Relaxed structures from a DFT study of S on Ir's site at the 1/2⟨110⟩ 60° dislocation in Ir (Fm-3m)

They can include metastable forms and reference structures, such as a clean host or a free molecule. Learned potentials proposed many of the starting structures, and made any amorphous part.

The defect in the perfect supercell (Ir242S), relaxed in PBEsol with the first 39 atoms held:
243
Lattice="21.1117 0 1.3543 11.7287 19.9043 1.3543 0 0 8.1259" pbc="T T T"
Ir 7.037 6.635 1.354
Ir 8.601 8.846 1.354
Ir 7.819 4.423 2.709
Ir 9.383 6.635 2.709
Ir 6.255 8.846 2.709
Ir 10.947 8.846 2.709
Ir 25.021 8.846 2.709
Ir 17.202 11.058 2.709
Ir 21.894 11.058 2.709
Ir 18.766 13.27 2.709
Ir 20.33 15.481 2.709
Ir 7.037 6.635 4.063
Ir 8.601 8.846 4.063
Ir 19.548 11.058 4.063
Ir 21.112 13.27 4.063
Ir 7.819 4.423 5.417
Ir 9.383 6.635 5.417
Ir 6.255 8.846 5.417
Ir 10.947 8.846 5.417
Ir 25.021 8.846 5.417
Ir 17.202 11.058 5.417
Ir 21.894 11.058 5.417
Ir 18.766 13.27 5.417
Ir 20.33 15.481 5.417
Ir 7.037 6.635 6.772
Ir 8.601 8.846 6.772
Ir 19.548 11.058 6.772
Ir 21.112 13.27 6.772
Ir 7.819 4.423 8.126
Ir 9.383 6.635 8.126
Ir 6.255 8.846 8.126
Ir 10.947 8.846 8.126
Ir 25.021 8.846 8.126
Ir 17.202 11.058 8.126
Ir 21.894 11.058 8.126
Ir 18.766 13.27 8.126
Ir 20.33 15.481 8.126
Ir 19.548 11.058 9.48
Ir 21.112 13.27 9.48
Ir 2.365 0 1.362
Ir 7.038 0 1.354
Ir 11.723 -0.001 1.354
Ir 3.913 2.213 1.355
Ir 8.602 2.211 1.354
Ir 13.292 2.21 1.351
Ir 17.966 2.228 1.352
Ir 5.475 4.425 1.355
Ir 10.165 4.423 1.354
Ir 14.856 4.423 1.352
Ir 11.728 6.634 1.355
Ir 16.419 6.638 1.355
Ir 13.293 8.845 1.353
Ir 10.165 11.057 1.355
Ir 14.855 11.06 1.353
Ir 11.73 13.265 1.353
Ir 13.292 15.48 1.352
Ir 4.691 -0.001 2.716
Ir 9.384 -0.001 2.709
Ir 14.064 0.001 2.712
Ir 1.564 2.211 2.709
Ir 6.258 2.212 2.708
Ir 10.945 2.213 2.708
Ir 15.639 2.213 2.706
Ir 20.337 2.222 2.72
Ir 3.128 4.424 2.71
Ir 12.511 4.423 2.707
Ir 17.195 4.442 2.718
Ir 21.894 4.424 2.71
Ir 4.692 6.634 2.709
Ir 14.074 6.636 2.709
Ir 18.767 6.638 2.71
Ir 23.459 6.636 2.709
Ir 15.638 8.847 2.709
Ir 20.33 8.849 2.71
Ir 7.819 11.057 2.708
Ir 12.511 11.059 2.709
Ir 26.583 11.056 2.708
Ir 9.381 13.264 2.707
Ir 14.076 13.267 2.708
Ir 23.457 13.268 2.708
Ir 28.15 13.266 2.709
Ir 10.951 15.471 2.713
Ir 15.639 15.481 2.707
Ir 25.018 15.48 2.708
Ir 29.712 15.477 2.706
Ir 12.512 17.694 2.705
Ir 17.204 17.693 2.709
Ir 21.893 17.692 2.709
Ir 26.583 17.692 2.706
Ir 31.273 17.654 2.697
Ir 28.114 19.889 2.696
Ir 28.931 17.693 4.044
Ir 2.362 -0.001 4.058
Ir 7.038 0.001 4.061
Ir 11.742 0 4.063
Ir 16.424 -0.001 4.065
Ir 3.912 2.213 4.065
Ir 8.602 2.212 4.063
Ir 13.291 2.216 4.058
Ir 17.977 2.219 4.076
Ir 5.474 4.423 4.063
Ir 10.165 4.424 4.063
Ir 14.851 4.424 4.06
Ir 19.547 4.423 4.064
Ir 11.728 6.635 4.063
Ir 16.421 6.635 4.071
Ir 21.112 6.635 4.065
Ir 13.292 8.847 4.063
Ir 17.984 8.849 4.063
Ir 22.675 8.847 4.063
Ir 10.166 11.056 4.063
Ir 14.857 11.058 4.063
Ir 24.239 11.058 4.063
Ir 11.725 13.281 4.064
Ir 16.421 13.269 4.063
Ir 25.803 13.269 4.063
Ir 13.297 15.481 4.059
Ir 17.983 15.48 4.063
Ir 22.675 15.481 4.062
Ir 27.367 15.48 4.06
Ir 14.859 17.687 4.06
Ir 19.547 17.692 4.063
Ir 24.236 17.69 4.062
Ir 11.737 19.9 4.076
Ir 30.494 19.9 4.091
Ir 4.694 0 5.422
Ir 9.383 0 5.414
Ir 14.067 -0.001 5.412
Ir 1.562 2.213 5.42
Ir 6.258 2.212 5.417
Ir 10.945 2.211 5.416
Ir 15.634 2.212 5.412
Ir 20.316 2.192 5.42
Ir 3.131 4.423 5.417
Ir 12.509 4.423 5.417
Ir 17.197 4.437 5.414
Ir 21.893 4.422 5.42
Ir 4.693 6.635 5.417
Ir 14.073 6.636 5.418
Ir 18.768 6.637 5.42
Ir 23.458 6.636 5.418
Ir 15.638 8.846 5.415
Ir 20.33 8.848 5.418
Ir 7.819 11.057 5.416
Ir 12.511 11.057 5.414
Ir 26.585 11.057 5.417
Ir 9.383 13.267 5.418
Ir 14.076 13.267 5.417
Ir 23.457 13.269 5.417
Ir 28.149 13.27 5.417
Ir 10.949 15.473 5.413
Ir 15.639 15.48 5.417
Ir 25.022 15.481 5.417
Ir 29.712 15.482 5.416
Ir 12.512 17.689 5.412
Ir 17.205 17.691 5.418
Ir 21.893 17.693 5.417
Ir 26.587 17.692 5.416
Ir 31.275 17.695 5.42
Ir 17.962 2.225 6.739
Ir 11.753 19.888 6.737
Ir 2.349 -0.001 6.776
Ir 7.038 0 6.773
Ir 11.726 -0.002 6.773
Ir 3.911 2.212 6.771
Ir 8.601 2.211 6.771
Ir 13.291 2.21 6.769
Ir 5.474 4.424 6.772
Ir 10.164 4.423 6.771
Ir 14.855 4.424 6.771
Ir 19.551 4.422 6.775
Ir 11.729 6.634 6.771
Ir 16.419 6.637 6.776
Ir 21.111 6.637 6.772
Ir 13.293 8.846 6.773
Ir 17.983 8.849 6.773
Ir 22.677 8.848 6.772
Ir 10.164 11.057 6.771
Ir 14.856 11.058 6.771
Ir 24.241 11.059 6.772
Ir 11.73 13.265 6.773
Ir 16.42 13.269 6.771
Ir 25.803 13.269 6.77
Ir 13.293 15.478 6.769
Ir 17.984 15.481 6.772
Ir 22.676 15.48 6.771
Ir 27.368 15.481 6.771
Ir 14.856 17.692 6.771
Ir 19.549 17.693 6.772
Ir 24.237 17.691 6.772
Ir 28.941 17.707 6.785
Ir 30.489 19.898 6.809
Ir 4.696 -0.001 8.126
Ir 9.385 0 8.124
Ir 1.575 2.217 8.129
Ir 6.256 2.212 8.126
Ir 10.947 2.212 8.125
Ir 15.642 2.197 8.113
Ir 20.333 2.215 8.112
Ir 3.13 4.424 8.127
Ir 12.51 4.423 8.124
Ir 17.201 4.425 8.132
Ir 21.903 4.436 8.128
Ir 4.693 6.636 8.126
Ir 14.074 6.634 8.126
Ir 18.765 6.636 8.125
Ir 23.459 6.636 8.126
Ir 15.638 8.849 8.127
Ir 20.33 8.847 8.127
Ir 7.818 11.057 8.126
Ir 12.511 11.057 8.126
Ir 26.586 11.058 8.126
Ir 9.383 13.268 8.125
Ir 14.074 13.27 8.126
Ir 23.457 13.268 8.126
Ir 28.151 13.267 8.124
Ir 10.945 15.477 8.124
Ir 15.639 15.481 8.125
Ir 25.018 15.48 8.124
Ir 29.713 15.481 8.125
Ir 12.494 17.69 8.114
Ir 17.201 17.692 8.126
Ir 21.892 17.692 8.125
Ir 26.584 17.692 8.125
Ir 31.276 17.683 8.115
Ir 28.138 19.899 8.115
S 18.964 0.28 8.577
Ir 19.549 4.436 9.485
Ir 21.112 6.637 9.482
Ir 17.985 8.847 9.481
Ir 22.674 8.846 9.481
Ir 24.241 11.059 9.48
Ir 16.421 13.27 9.48
Ir 25.808 13.277 9.48
Ir 17.986 15.481 9.48
Ir 22.674 15.48 9.48
Ir 27.361 15.473 9.479
Ir 14.855 17.692 9.478
Ir 19.548 17.693 9.481
Ir 24.238 17.691 9.479
Ir 28.923 17.682 9.472
Ir 11.752 19.895 9.477
Ir 25.799 19.902 9.479
